Relaxed structures: Im-3m Nb(110) on Fd-3m ZnGa2O4(110)

6 cells of Nb(110) on 1 of ZnGa2O4(110), with [1-1-1] along [1-10]; the film is strained by +3.1% and +3.1% in the plane and −4.6% along its normal. The learned potential PET-MAD placed the film on the substrate, for up to three pairs of terminations. DFT then relaxed up to 6 Å on each side of the interface, with the rest of the substrate held and the rest of the film rigid, and the same atoms of each slab alone.

The interface (Ga28Nb30O56Zn14), relaxed in r2SCAN+rVV10:
128
Lattice="5.8848 0 0 0 8.3223 0 0 0 44.8" pbc="T T F"
O 2.953 4.869 6.954
O 2.944 1.288 7.334
Ga 2.947 3.179 7.377
Zn 2.944 6.181 8.348
Ga 1.605 0.915 8.736
Ga 4.281 0.913 8.739
O 1.551 2.928 8.704
O 4.336 2.924 8.709
O 1.428 7.407 8.658
O 4.459 7.407 8.659
Zn 0 3.943 8.961
O 0.002 0.962 9.843
Ga 0.002 7.223 9.916
O 2.943 1.165 10.108
Ga 2.942 3.124 10.189
O 2.942 5.07 10.219
O 0.001 5.299 10.231
Zn 0 2.032 11.554
O 1.576 3.222 11.59
O 4.307 3.221 11.591
Ga 1.485 5.237 11.572
Ga 4.399 5.237 11.571
O 1.31 7.183 11.556
O 4.574 7.184 11.557
Zn 2.942 8.228 11.63
O 2.942 5.106 12.9
O 0 5.296 12.9
Ga 2.942 3.121 13.035
Ga 0 7.282 13.035
O 0 0.945 13.169
O 2.942 1.135 13.169
Ga 1.471 1.04 14.506
Ga 4.414 1.04 14.506
O 1.605 3.026 14.506
O 4.279 3.026 14.506
Zn 0 4.161 14.506
Zn 2.942 6.242 14.506
O 1.337 7.377 14.506
O 4.548 7.377 14.506
O 0 0.945 15.843
O 2.942 1.135 15.843
Ga 2.942 3.121 15.977
Ga 0 7.282 15.977
O 2.942 5.106 16.111
O 0 5.296 16.111
Zn 2.942 0 17.448
Zn 0 2.081 17.448
O 1.605 3.216 17.448
O 4.279 3.216 17.448
Ga 1.471 5.202 17.448
Ga 4.414 5.202 17.448
O 1.337 7.187 17.448
O 4.548 7.187 17.448
O 2.942 5.106 18.785
O 0 5.296 18.785
Ga 2.942 3.121 18.919
Ga 0 7.282 18.919
O 0 0.945 19.054
O 2.942 1.135 19.054
Ga 1.471 1.04 20.391
Ga 4.414 1.04 20.391
O 1.605 3.026 20.391
O 4.279 3.026 20.391
Zn 0 4.161 20.391
Zn 2.942 6.242 20.391
O 1.337 7.377 20.391
O 4.548 7.377 20.391
O 0 0.945 21.728
O 2.942 1.135 21.728
Ga 2.942 3.121 21.862
Ga 0 7.282 21.862
O 2.942 5.106 21.996
O 0 5.296 21.996
Zn 5.883 2.06 23.343
O 1.601 3.195 23.266
O 4.303 3.208 23.274
Ga 1.447 5.21 23.341
Ga 4.427 5.201 23.326
Zn 2.959 8.28 23.311
O 1.317 7.192 23.364
O 4.562 7.17 23.381
O 2.928 5.098 24.597
Ga 2.965 3.07 24.664
O 5.862 5.273 24.73
O 5.842 0.908 24.966
O 3.095 1.091 24.974
Ga 5.855 7.202 24.964
Ga 1.534 0.986 25.999
O 1.476 2.961 25.957
Zn 3.03 6.391 25.985
O 4.134 3.185 26.157
O 1.415 7.417 26.266
Ga 4.599 1.172 26.504
O 4.597 7.393 26.488
Zn 5.771 4.282 26.608
Ga 2.604 3.483 27.363
O 1.994 1 27.842
O 2.74 5.567 27.798
Nb 2.062 7.413 28.687
Nb 5.209 7.41 28.708
Nb 0.306 1.86 29.003
Nb 3.326 1.836 29.242
Nb 1.133 4.684 29.177
Nb 4.199 4.748 29.161
Nb 4.224 0.449 31.246
Nb 1.232 0.491 31.22
Nb 0.296 6.102 31.232
Nb 2.246 3.292 31.338
Nb 5.204 3.253 31.309
Nb 3.264 6.088 31.288
Nb 0.287 1.9 33.475
Nb 3.229 1.9 33.475
Nb 1.268 4.675 33.475
Nb 4.21 4.675 33.475
Nb 2.249 7.449 33.475
Nb 5.191 7.449 33.475
Nb 1.271 0.514 35.734
Nb 4.213 0.514 35.734
Nb 2.252 3.289 35.734
Nb 5.194 3.289 35.734
Nb 0.29 6.063 35.734
Nb 3.232 6.063 35.734
Nb 0.293 1.902 37.865
Nb 3.236 1.902 37.865
Nb 1.274 4.676 37.865
Nb 4.217 4.676 37.865
Nb 2.255 7.45 37.865
Nb 5.197 7.45 37.865

The strained slab of Im-3m Nb(110) alone (Nb30), relaxed in r2SCAN+rVV10:
30
Lattice="5.8848 0 0 0 8.3223 0 0 0 22.4" pbc="T T F"
Nb 0.329 1.835 6.849
Nb 3.271 1.834 6.849
Nb 1.311 4.61 6.849
Nb 4.253 4.611 6.85
Nb 5.232 7.383 6.85
Nb 2.291 7.383 6.851
Nb 1.31 0.447 8.979
Nb 4.253 0.447 8.979
Nb 2.291 3.221 8.979
Nb 5.234 3.222 8.979
Nb 0.33 5.996 8.98
Nb 3.272 5.996 8.98
Nb 0.33 1.833 11.202
Nb 3.272 1.833 11.202
Nb 1.31 4.607 11.202
Nb 4.253 4.607 11.202
Nb 2.291 7.381 11.202
Nb 5.233 7.381 11.202
Nb 1.313 0.447 13.461
Nb 4.256 0.447 13.461
Nb 2.294 3.221 13.461
Nb 5.237 3.221 13.461
Nb 0.333 5.995 13.461
Nb 3.275 5.995 13.461
Nb 0.336 1.835 15.592
Nb 3.278 1.835 15.592
Nb 1.317 4.609 15.592
Nb 4.259 4.609 15.592
Nb 2.297 7.383 15.592
Nb 5.24 7.383 15.592
